Relaxed structures from a DFT study of the reaction SiCl4 → SiCl3* + Cl* (dissociative adsorption) on bare Si(100), with buckled dimers (p(2×2))

They can include metastable forms, forms that only their symmetry keeps from distorting, and reference structures, such as a clean host or a free molecule. Many lattices were held, and may come from another functional. Learned potentials proposed many of the starting structures, and made any amorphous part.

A slab (4 Cl, 16 H and 57 Si atoms), relaxed in r2SCAN+rVV10 with the first 32 atoms held:
77
Lattice="10.8715 0 0 0 10.8715 0 0 0 27.5" pbc="T T F"
H 0.814 0.798 6.007
H 6.227 0.815 6
H 1.92 1.904 6.007
H 7.338 1.927 6
H 3.515 3.532 6.007
H 8.969 3.509 6
H 4.622 4.638 6.007
H 10.08 4.62 6
H 6.25 6.233 6.007
H 0.791 6.251 6
H 7.356 7.339 6.007
H 1.903 7.362 6
H 3.533 8.945 6
H 8.951 8.968 6.007
H 4.644 10.056 6
H 10.057 10.074 6.007
Si 0 0 6.928
Si 5.436 0 6.928
Si 2.718 2.718 6.928
Si 8.154 2.718 6.928
Si 0 5.436 6.928
Si 5.436 5.436 6.928
Si 2.718 8.154 6.928
Si 8.154 8.154 6.928
Si 4.077 1.359 8.287
Si 9.513 1.359 8.287
Si 1.359 4.077 8.287
Si 6.795 4.077 8.287
Si 4.077 6.795 8.287
Si 9.513 6.795 8.287
Si 1.359 9.513 8.287
Si 6.795 9.513 8.287
Si 8.143 0.005 9.646
Si 5.481 2.68 9.639
Si 10.827 2.763 9.638
Si 2.714 5.447 9.645
Si 8.171 5.419 9.641
Si 0.037 8.11 9.639
Si 5.393 8.197 9.638
Si 2.723 10.867 9.644
Si 1.331 1.388 10.904
Si 4.108 4.06 10.911
Si 6.78 6.81 10.889
Si 9.529 9.483 10.913
Si 6.816 1.345 11.085
Si 9.497 4.091 11.101
Si 1.373 6.774 11.083
Si 4.056 9.532 11.085
Si 2.721 2.725 12.23
Si 5.458 5.445 12.234
Si 8.143 8.132 12.234
Si 10.864 10.87 12.231
Si 5.423 0.021 12.478
Si 8.166 2.698 12.504
Si 0.02 5.422 12.502
Si 2.695 8.165 12.477
Si 4.065 1.505 13.744
Si 4.16 6.775 13.709
Si 6.812 9.429 13.713
Si 1.211 9.524 13.743
Si 9.672 1.357 13.78
Si 1.365 3.918 13.779
Si 6.662 4.043 13.764
Si 9.543 6.925 13.76
Si 2.036 0.68 14.538
Si 3.421 4.724 14.526
Si 7.549 6.038 14.527
Si 8.865 10.173 14.523
Si 5.897 7.688 15.001
Si 0.446 2.274 15.244
Si 5 3.132 15.216
Si 10.449 8.591 15.207
Cl 3.907 9.631 16.224
Si 5.298 8.259 17.275
Cl 4.763 6.226 17.566
Cl 7.331 8.782 17.593
Cl 4.634 8.912 19.143

A slab (4 Cl, 16 H and 57 Si atoms), relaxed in r2SCAN+rVV10 with the first 32 atoms held:
77
Lattice="10.8715 0 0 0 10.8715 0 0 0 27.5" pbc="T T F"
H 0.814 0.798 6.007
H 6.227 0.815 6
H 1.92 1.904 6.007
H 7.338 1.927 6
H 3.515 3.532 6.007
H 8.969 3.509 6
H 4.622 4.638 6.007
H 10.08 4.62 6
H 6.25 6.233 6.007
H 0.791 6.251 6
H 7.356 7.339 6.007
H 1.903 7.362 6
H 3.533 8.945 6
H 8.951 8.968 6.007
H 4.644 10.056 6
H 10.057 10.074 6.007
Si 0 0 6.928
Si 5.436 0 6.928
Si 2.718 2.718 6.928
Si 8.154 2.718 6.928
Si 0 5.436 6.928
Si 5.436 5.436 6.928
Si 2.718 8.154 6.928
Si 8.154 8.154 6.928
Si 4.077 1.359 8.287
Si 9.513 1.359 8.287
Si 1.359 4.077 8.287
Si 6.795 4.077 8.287
Si 4.077 6.795 8.287
Si 9.513 6.795 8.287
Si 1.359 9.513 8.287
Si 6.795 9.513 8.287
Si 8.139 0.012 9.638
Si 5.477 2.688 9.638
Si 10.83 2.758 9.643
Si 8.17 5.415 9.642
Si 0.041 8.11 9.635
Si 5.393 8.193 9.64
Si 2.72 10.864 9.643
Si 2.719 5.447 9.651
Si 1.342 1.385 10.912
Si 4.11 4.059 10.929
Si 6.768 6.792 10.893
Si 9.537 9.499 10.894
Si 6.813 1.354 11.075
Si 9.499 4.092 11.099
Si 1.371 6.776 11.083
Si 4.05 9.529 11.085
Si 10.864 -0.001 12.237
Si 2.709 2.73 12.233
Si 8.157 8.133 12.185
Si 5.444 5.459 12.268
Si 5.405 0.041 12.459
Si 8.157 2.704 12.499
Si 0.026 5.417 12.497
Si 2.692 8.167 12.489
Si 6.841 9.456 13.641
Si 1.419 3.949 13.748
Si 4.091 6.71 13.727
Si 9.536 6.939 13.714
Si 9.667 1.375 13.776
Si 4.064 1.516 13.76
Si 6.64 4.016 13.785
Si 1.2 9.516 13.761
Si 2.011 0.708 14.482
Si 7.582 5.981 14.507
Si 8.882 10.182 14.504
Si 5.929 7.658 14.844
Si 3.232 4.879 14.939
Si 0.464 2.301 15.183
Si 4.952 3.167 15.221
Si 10.428 8.574 15.21
Cl 2.568 5.543 16.798
Si 5.589 8.393 17.024
Cl 3.755 9.301 17.115
Cl 6.998 9.806 17.512
Cl 5.69 6.911 18.411

A slab (4 Cl, 16 H and 57 Si atoms), relaxed in r2SCAN+rVV10 with the first 32 atoms held:
77
Lattice="10.8715 0 0 0 10.8715 0 0 0 27.5" pbc="T T F"
H 0.814 0.797 6.007
H 6.227 0.815 6
H 1.92 1.904 6.007
H 7.338 1.927 6
H 3.515 3.532 6.007
H 8.969 3.509 6
H 4.622 4.638 6.007
H 10.08 4.62 6
H 6.25 6.233 6.007
H 0.791 6.251 6
H 7.356 7.339 6.007
H 1.903 7.362 6
H 3.533 8.945 6
H 8.951 8.968 6.007
H 4.644 10.056 6
H 10.057 10.074 6.007
Si 0 0 6.928
Si 5.436 0 6.928
Si 2.718 2.718 6.928
Si 8.154 2.718 6.928
Si 0 5.436 6.928
Si 5.436 5.436 6.928
Si 2.718 8.154 6.928
Si 8.154 8.154 6.928
Si 4.077 1.359 8.287
Si 9.513 1.359 8.287
Si 1.359 4.077 8.287
Si 6.795 4.077 8.287
Si 4.077 6.795 8.287
Si 9.513 6.795 8.287
Si 1.359 9.513 8.287
Si 6.795 9.513 8.287
Si 8.142 0.01 9.642
Si 5.482 2.671 9.641
Si 10.827 2.764 9.641
Si 2.708 5.445 9.644
Si 8.166 5.426 9.642
Si 0.044 8.109 9.642
Si 5.392 8.199 9.642
Si 2.728 10.862 9.644
Si 1.336 1.38 10.9
Si 4.099 4.052 10.899
Si 6.777 6.816 10.898
Si 9.529 9.491 10.898
Si 6.816 1.337 11.097
Si 9.493 4.1 11.097
Si 1.381 6.776 11.097
Si 4.055 9.533 11.097
Si 10.865 0.001 12.219
Si 2.718 2.715 12.226
Si 5.441 5.435 12.218
Si 8.154 8.153 12.227
Si 5.435 0 12.504
Si 8.154 2.719 12.499
Si 0.004 5.438 12.504
Si 2.719 8.154 12.504
Si 4.233 6.791 13.744
Si 1.208 9.52 13.746
Si 9.664 1.368 13.753
Si 4.081 1.509 13.762
Si 1.364 3.929 13.754
Si 6.645 4.074 13.752
Si 9.52 6.947 13.759
Si 6.79 9.361 13.758
Si 2.019 0.705 14.485
Si 3.423 4.738 14.493
Si 7.46 6.131 14.479
Si 8.847 10.183 14.483
Si 0.447 2.279 15.215
Si 4.999 3.16 15.223
Si 5.885 7.694 15.209
Si 10.423 8.618 15.203
Cl 1.989 6.254 17.021
Cl 2.978 9.435 17.123
Si 2.479 7.815 18.232
Cl 4.053 7.289 19.375
Cl 0.889 8.259 19.387

A slab (4 Cl, 16 H and 57 Si atoms), relaxed in r2SCAN+rVV10 with the first 32 atoms held:
77
Lattice="10.8715 0 0 0 10.8715 0 0 0 27.5" pbc="T T F"
H 0.814 0.797 6.007
H 6.227 0.815 6
H 1.92 1.904 6.007
H 7.338 1.927 6
H 3.515 3.532 6.007
H 8.969 3.509 6
H 4.622 4.638 6.007
H 10.08 4.62 6
H 6.25 6.233 6.007
H 0.791 6.251 6
H 7.356 7.339 6.007
H 1.903 7.362 6
H 3.533 8.945 6
H 8.951 8.968 6.007
H 4.644 10.056 6
H 10.057 10.074 6.007
Si 0 0 6.928
Si 5.436 0 6.928
Si 2.718 2.718 6.928
Si 8.154 2.718 6.928
Si 0 5.436 6.928
Si 5.436 5.436 6.928
Si 2.718 8.154 6.928
Si 8.154 8.154 6.928
Si 4.077 1.359 8.287
Si 9.513 1.359 8.287
Si 1.359 4.077 8.287
Si 6.795 4.077 8.287
Si 4.077 6.795 8.287
Si 9.513 6.795 8.287
Si 1.359 9.513 8.287
Si 6.795 9.513 8.287
Si 8.143 0.01 9.643
Si 5.483 2.672 9.639
Si 10.825 2.764 9.641
Si 2.709 5.445 9.644
Si 8.162 5.427 9.644
Si 0.047 8.108 9.64
Si 5.389 8.2 9.642
Si 2.726 10.861 9.643
Si 1.333 1.377 10.897
Si 4.1 4.051 10.896
Si 6.768 6.815 10.901
Si 9.533 9.488 10.896
Si 6.816 1.339 11.096
Si 9.489 4.099 11.097
Si 1.383 6.777 11.096
Si 4.054 9.535 11.098
Si 2.717 2.711 12.215
Si 5.431 5.434 12.227
Si 8.155 8.151 12.22
Si 10.865 10.87 12.223
Si 5.431 0.005 12.504
Si 8.15 2.72 12.504
Si 0.004 5.438 12.498
Si 2.717 8.158 12.508
Si 1.368 3.926 13.735
Si 6.795 9.367 13.746
Si 9.666 1.371 13.754
Si 4.077 1.517 13.761
Si 6.635 4.069 13.759
Si 4.227 6.798 13.756
Si 9.52 6.945 13.753
Si 1.204 9.516 13.757
Si 2.015 0.706 14.487
Si 3.413 4.748 14.503
Si 7.465 6.122 14.471
Si 8.848 10.186 14.479
Si 0.449 2.288 15.206
Si 4.987 3.165 15.234
Si 5.905 7.695 15.191
Si 10.413 8.611 15.205
Cl 1.754 5.864 17.021
Cl 2.918 8.977 17.137
Si 2.602 7.289 18.205
Cl 4.356 6.585 18.902
Cl 1.345 7.69 19.728

A slab (4 Cl, 16 H and 57 Si atoms), relaxed in r2SCAN+rVV10 with the first 32 atoms held:
77
Lattice="10.8715 0 0 0 10.8715 0 0 0 27.5" pbc="T T F"
H 0.814 0.797 6.007
H 6.227 0.815 6
H 1.92 1.904 6.007
H 7.338 1.927 6
H 3.515 3.532 6.007
H 8.969 3.509 6
H 4.622 4.638 6.007
H 10.08 4.62 6
H 6.25 6.233 6.007
H 0.791 6.251 6
H 7.356 7.339 6.007
H 1.903 7.362 6
H 3.533 8.945 6
H 8.951 8.968 6.007
H 4.644 10.056 6
H 10.057 10.074 6.007
Si 0 0 6.928
Si 5.436 0 6.928
Si 2.718 2.718 6.928
Si 8.154 2.718 6.928
Si 0 5.436 6.928
Si 5.436 5.436 6.928
Si 2.718 8.154 6.928
Si 8.154 8.154 6.928
Si 4.077 1.359 8.287
Si 9.513 1.359 8.287
Si 1.359 4.077 8.287
Si 6.795 4.077 8.287
Si 4.077 6.795 8.287
Si 9.513 6.795 8.287
Si 1.359 9.513 8.287
Si 6.795 9.513 8.287
Si 8.145 0.01 9.644
Si 5.482 2.672 9.641
Si 10.826 2.763 9.64
Si 2.708 5.445 9.643
Si 8.164 5.426 9.644
Si 0.046 8.107 9.641
Si 5.389 8.2 9.638
Si 2.727 10.862 9.644
Si 1.335 1.381 10.899
Si 4.099 4.053 10.897
Si 6.77 6.818 10.895
Si 9.536 9.49 10.898
Si 6.817 1.338 11.097
Si 9.493 4.096 11.097
Si 1.381 6.773 11.097
Si 4.056 9.532 11.096
Si 2.719 2.716 12.221
Si 5.435 5.435 12.219
Si 8.155 8.153 12.216
Si 0.001 10.869 12.226
Si 8.156 2.717 12.505
Si 0.002 5.433 12.503
Si 2.722 8.15 12.504
Si 5.44 10.867 12.501
Si 6.643 4.082 13.744
Si 9.505 6.943 13.742
Si 9.663 1.357 13.76
Si 4.082 1.506 13.751
Si 1.366 3.928 13.756
Si 4.236 6.797 13.758
Si 6.798 9.356 13.752
Si 1.21 9.505 13.756
Si 2.025 0.691 14.486
Si 3.429 4.736 14.487
Si 7.46 6.126 14.523
Si 8.856 10.164 14.488
Si 0.456 2.266 15.203
Si 5 3.158 15.205
Si 5.873 7.723 15.229
Si 10.426 8.586 15.205
Cl 8.588 4.964 17.092
Cl 8.105 7.893 18.541
Cl 5.703 5.6 18.574
Si 7.688 5.927 18.658
Cl 8.436 5.166 20.37

A slab (4 Cl, 16 H and 57 Si atoms), relaxed in r2SCAN+rVV10 with the first 32 atoms held:
77
Lattice="10.8715 0 0 0 10.8715 0 0 0 27.5" pbc="T T F"
H 0.814 0.798 6.007
H 6.227 0.815 6
H 1.92 1.904 6.007
H 7.338 1.927 6
H 3.515 3.532 6.007
H 8.969 3.509 6
H 4.622 4.638 6.007
H 10.08 4.62 6
H 6.25 6.233 6.007
H 0.791 6.251 6
H 7.356 7.339 6.007
H 1.903 7.362 6
H 3.533 8.945 6
H 8.951 8.968 6.007
H 4.644 10.056 6
H 10.057 10.074 6.007
Si 0 0 6.928
Si 5.436 0 6.928
Si 2.718 2.718 6.928
Si 8.154 2.718 6.928
Si 0 5.436 6.928
Si 5.436 5.436 6.928
Si 2.718 8.154 6.928
Si 8.154 8.154 6.928
Si 4.077 1.359 8.287
Si 9.513 1.359 8.287
Si 1.359 4.077 8.287
Si 6.795 4.077 8.287
Si 4.077 6.795 8.287
Si 9.513 6.795 8.287
Si 1.359 9.513 8.287
Si 6.795 9.513 8.287
Si 8.145 0.007 9.644
Si 5.482 2.672 9.641
Si 10.826 2.766 9.639
Si 2.706 5.445 9.642
Si 8.163 5.428 9.643
Si 0.046 8.107 9.642
Si 5.39 8.202 9.638
Si 2.727 10.863 9.642
Si 1.335 1.383 10.894
Si 4.093 4.051 10.894
Si 6.77 6.82 10.894
Si 9.533 9.485 10.903
Si 6.819 1.337 11.097
Si 9.495 4.102 11.095
Si 1.381 6.773 11.099
Si 4.056 9.535 11.094
Si 10.869 0.005 12.219
Si 2.717 2.713 12.224
Si 5.426 5.439 12.209
Si 8.151 8.147 12.231
Si 8.157 2.724 12.498
Si 0.004 5.435 12.51
Si 2.724 8.151 12.501
Si 5.44 10.868 12.502
Si 6.644 4.095 13.725
Si 1.219 9.521 13.74
Si 9.664 1.368 13.752
Si 4.095 1.515 13.755
Si 1.36 3.921 13.762
Si 4.234 6.796 13.758
Si 9.521 6.948 13.765
Si 6.786 9.352 13.762
Si 2.036 0.702 14.478
Si 3.422 4.735 14.484
Si 7.465 6.138 14.507
Si 8.842 10.182 14.469
Si 0.455 2.259 15.213
Si 5.011 3.175 15.203
Si 5.874 7.709 15.24
Si 10.425 8.631 15.188
Cl 8.432 4.353 17.041
Cl 0.636 5.59 17.191
Si 9.762 5.382 18.191
Cl 8.979 7.193 18.601
Cl 10.079 4.35 19.893

A slab (4 Cl, 16 H and 57 Si atoms), relaxed in r2SCAN+rVV10 with the first 32 atoms held:
77
Lattice="10.8715 0 0 0 10.8715 0 0 0 27.5" pbc="T T F"
H 0.814 0.797 6.007
H 6.227 0.815 6
H 1.92 1.904 6.007
H 7.338 1.927 6
H 3.515 3.532 6.007
H 8.969 3.509 6
H 4.622 4.638 6.007
H 10.08 4.62 6
H 6.25 6.233 6.007
H 0.791 6.251 6
H 7.356 7.339 6.007
H 1.903 7.362 6
H 3.533 8.945 6
H 8.951 8.968 6.007
H 4.644 10.056 6
H 10.057 10.074 6.007
Si 0 0 6.928
Si 5.436 0 6.928
Si 2.718 2.718 6.928
Si 8.154 2.718 6.928
Si 0 5.436 6.928
Si 5.436 5.436 6.928
Si 2.718 8.154 6.928
Si 8.154 8.154 6.928
Si 4.077 1.359 8.287
Si 9.513 1.359 8.287
Si 1.359 4.077 8.287
Si 6.795 4.077 8.287
Si 4.077 6.795 8.287
Si 9.513 6.795 8.287
Si 1.359 9.513 8.287
Si 6.795 9.513 8.287
Si 8.143 0.01 9.643
Si 5.478 2.679 9.641
Si 10.827 2.762 9.641
Si 2.708 5.446 9.643
Si 8.174 5.415 9.64
Si 0.038 8.112 9.641
Si 5.394 8.195 9.637
Si 2.725 10.865 9.646
Si 1.334 1.384 10.906
Si 4.097 4.061 10.907
Si 6.781 6.808 10.882
Si 9.527 9.493 10.908
Si 6.82 1.347 11.089
Si 9.499 4.089 11.105
Si 1.371 6.77 11.088
Si 4.059 9.529 11.088
Si 2.72 2.719 12.233
Si 5.471 5.416 12.208
Si 8.172 8.119 12.21
Si 10.87 10.869 12.233
Si 5.428 0.015 12.482
Si 8.154 2.711 12.513
Si 0.006 5.435 12.511
Si 2.702 8.16 12.484
Si 6.665 4.103 13.745
Si 4.166 6.733 13.691
Si 9.484 6.921 13.744
Si 6.855 9.426 13.695
Si 9.67 1.361 13.775
Si 4.078 1.506 13.756
Si 1.358 3.922 13.774
Si 1.21 9.51 13.759
Si 2.026 0.691 14.493
Si 3.435 4.673 14.506
Si 8.917 10.156 14.507
Si 7.702 5.886 14.892
Si 5.999 7.591 14.889
Si 0.454 2.266 15.223
Si 5.035 3.137 15.2
Si 10.448 8.552 15.198
Cl 8.201 5.391 16.843
Cl 3.874 9.684 16.868
Si 5.32 8.224 17.011
Cl 4.502 6.644 18.01
Cl 6.869 8.99 18.092

A slab (4 Cl, 16 H and 57 Si atoms), relaxed in r2SCAN+rVV10 with the first 32 atoms held:
77
Lattice="10.8715 0 0 0 10.8715 0 0 0 27.5" pbc="T T F"
H 0.814 0.797 6.007
H 6.227 0.815 6
H 1.92 1.904 6.007
H 7.338 1.927 6
H 3.515 3.532 6.007
H 8.969 3.509 6
H 4.622 4.638 6.007
H 10.08 4.62 6
H 6.25 6.233 6.007
H 0.791 6.251 6
H 7.356 7.339 6.007
H 1.903 7.362 6
H 3.533 8.945 6
H 8.951 8.968 6.007
H 4.644 10.056 6
H 10.057 10.074 6.007
Si 0 0 6.928
Si 5.436 0 6.928
Si 2.718 2.718 6.928
Si 8.154 2.718 6.928
Si 0 5.436 6.928
Si 5.436 5.436 6.928
Si 2.718 8.154 6.928
Si 8.154 8.154 6.928
Si 4.077 1.359 8.287
Si 9.513 1.359 8.287
Si 1.359 4.077 8.287
Si 6.795 4.077 8.287
Si 4.077 6.795 8.287
Si 9.513 6.795 8.287
Si 1.359 9.513 8.287
Si 6.795 9.513 8.287
Si 8.121 0.029 9.643
Si 5.466 2.684 9.638
Si 10.855 2.735 9.644
Si 8.171 5.412 9.643
Si 2.69 5.468 9.639
Si 0.023 8.139 9.642
Si 5.407 8.18 9.645
Si 2.752 10.84 9.644
Si 1.373 1.35 10.911
Si 4.074 4.072 10.883
Si 6.784 6.79 10.913
Si 9.508 9.525 10.906
Si 6.78 1.349 11.104
Si 9.507 4.067 11.077
Si 1.366 6.817 11.089
Si 4.085 9.515 11.105
Si 0.001 0.006 12.243
Si 2.751 2.699 12.211
Si 5.397 5.442 12.217
Si 8.111 8.194 12.222
Si 8.164 2.705 12.491
Si 10.867 5.44 12.455
Si 2.719 8.163 12.517
Si 5.44 10.859 12.537
Si 1.448 4.026 13.681
Si 6.694 4.122 13.709
Si 4.201 6.761 13.75
Si 9.458 6.88 13.716
Si 9.505 1.211 13.781
Si 3.94 1.39 13.756
Si 6.89 9.432 13.788
Si 1.37 9.677 13.78
Si 0.707 1.976 14.509
Si 7.371 6.213 14.492
Si 10.152 8.96 14.497
Si 4.9 3.199 14.924
Si 3.238 4.939 14.896
Si 5.834 7.78 15.146
Si 2.308 0.443 15.217
Si 8.528 10.451 15.202
Cl 5.446 2.72 16.864
Cl 1.046 6.921 16.887
Si 2.436 5.405 17.024
Cl 1.471 3.764 17.781
Cl 3.866 5.995 18.341

A slab (4 Cl, 16 H and 57 Si atoms), relaxed in r2SCAN+rVV10 with the first 32 atoms held:
77
Lattice="10.8715 0 0 0 10.8715 0 0 0 27.5" pbc="T T F"
H 0.814 0.797 6.007
H 6.227 0.815 6
H 1.92 1.904 6.007
H 7.338 1.927 6
H 3.515 3.532 6.007
H 8.969 3.509 6
H 4.622 4.638 6.007
H 10.08 4.62 6
H 6.25 6.233 6.007
H 0.791 6.251 6
H 7.356 7.339 6.007
H 1.903 7.362 6
H 3.533 8.945 6
H 8.951 8.968 6.007
H 4.644 10.056 6
H 10.057 10.074 6.007
Si 0 0 6.928
Si 5.436 0 6.928
Si 2.718 2.718 6.928
Si 8.154 2.718 6.928
Si 0 5.436 6.928
Si 5.436 5.436 6.928
Si 2.718 8.154 6.928
Si 8.154 8.154 6.928
Si 4.077 1.359 8.287
Si 9.513 1.359 8.287
Si 1.359 4.077 8.287
Si 6.795 4.077 8.287
Si 4.077 6.795 8.287
Si 9.513 6.795 8.287
Si 1.359 9.513 8.287
Si 6.795 9.513 8.287
Si 8.135 0.01 9.644
Si 5.466 2.683 9.638
Si 10.851 2.747 9.639
Si 8.167 5.426 9.645
Si 2.691 5.466 9.637
Si 0.035 8.121 9.645
Si 5.398 8.187 9.642
Si 2.74 10.849 9.645
Si 1.363 1.369 10.912
Si 4.077 4.077 10.882
Si 6.775 6.806 10.915
Si 9.519 9.497 10.912
Si 6.792 1.335 11.087
Si 9.523 4.096 11.072
Si 1.378 6.802 11.106
Si 4.06 9.504 11.1
Si 2.745 2.716 12.22
Si 5.397 5.45 12.211
Si 8.145 8.154 12.249
Si 0.04 10.835 12.224
Si 8.163 2.728 12.441
Si -0.001 5.448 12.498
Si 2.715 8.157 12.545
Si 5.419 10.862 12.5
Si 9.58 1.309 13.705
Si 3.941 1.385 13.735
Si 1.47 4.038 13.734
Si 6.71 4.128 13.676
Si 4.215 6.749 13.77
Si 9.517 6.938 13.778
Si 6.759 9.357 13.772
Si 1.279 9.608 13.784
Si 0.8 1.944 14.505
Si 7.445 6.18 14.5
Si 8.836 10.117 14.459
Si 4.947 3.167 14.893
Si 3.29 4.917 14.943
Si 10.447 8.634 15.127
Si 2.335 0.367 15.168
Si 5.848 7.711 15.214
Cl 5.58 2.592 16.783
Si 2.74 5.26 17.179
Cl 1.392 6.786 17.372
Cl 1.878 3.56 17.927
Cl 4.369 5.721 18.314

A slab (4 Cl, 16 H and 57 Si atoms), relaxed in r2SCAN+rVV10 with the first 32 atoms held:
77
Lattice="10.8715 0 0 0 10.8715 0 0 0 27.5" pbc="T T F"
H 0.814 0.798 6.007
H 6.227 0.815 6
H 1.92 1.904 6.007
H 7.338 1.927 6
H 3.515 3.532 6.007
H 8.969 3.509 6
H 4.622 4.638 6.007
H 10.08 4.62 6
H 6.25 6.233 6.007
H 0.791 6.251 6
H 7.356 7.339 6.007
H 1.903 7.362 6
H 3.533 8.945 6
H 8.951 8.968 6.007
H 4.644 10.056 6
H 10.057 10.074 6.007
Si 0 0 6.928
Si 5.436 0 6.928
Si 2.718 2.718 6.928
Si 8.154 2.718 6.928
Si 0 5.436 6.928
Si 5.436 5.436 6.928
Si 2.718 8.154 6.928
Si 8.154 8.154 6.928
Si 4.077 1.359 8.287
Si 9.513 1.359 8.287
Si 1.359 4.077 8.287
Si 6.795 4.077 8.287
Si 4.077 6.795 8.287
Si 9.513 6.795 8.287
Si 1.359 9.513 8.287
Si 6.795 9.513 8.287
Si 8.143 0.011 9.643
Si 5.477 2.68 9.641
Si 10.828 2.762 9.642
Si 2.708 5.446 9.643
Si 8.174 5.416 9.641
Si 0.038 8.112 9.641
Si 5.394 8.196 9.637
Si 2.724 10.866 9.646
Si 1.334 1.385 10.908
Si 4.096 4.061 10.907
Si 6.781 6.81 10.884
Si 9.528 9.494 10.907
Si 6.819 1.348 11.089
Si 9.498 4.089 11.105
Si 1.37 6.77 11.088
Si 4.058 9.53 11.089
Si 2.72 2.72 12.235
Si 5.47 5.416 12.209
Si 8.173 8.121 12.21
Si 10.87 10.869 12.234
Si 5.427 0.017 12.483
Si 8.153 2.711 12.514
Si 0.006 5.435 12.512
Si 2.7 8.162 12.485
Si 6.665 4.103 13.746
Si 4.164 6.734 13.693
Si 9.485 6.923 13.745
Si 6.854 9.427 13.694
Si 9.669 1.361 13.776
Si 4.077 1.508 13.76
Si 1.356 3.921 13.776
Si 1.208 9.511 13.761
Si 2.024 0.692 14.497
Si 3.432 4.674 14.508
Si 8.915 10.156 14.508
Si 7.703 5.886 14.892
Si 5.999 7.59 14.887
Si 0.452 2.266 15.228
Si 5.034 3.141 15.203
Si 10.447 8.553 15.204
Cl 8.201 5.39 16.842
Cl 3.883 9.685 16.873
Si 5.34 8.235 17.01
Cl 4.55 6.66 18.038
Cl 6.903 9.024 18.055
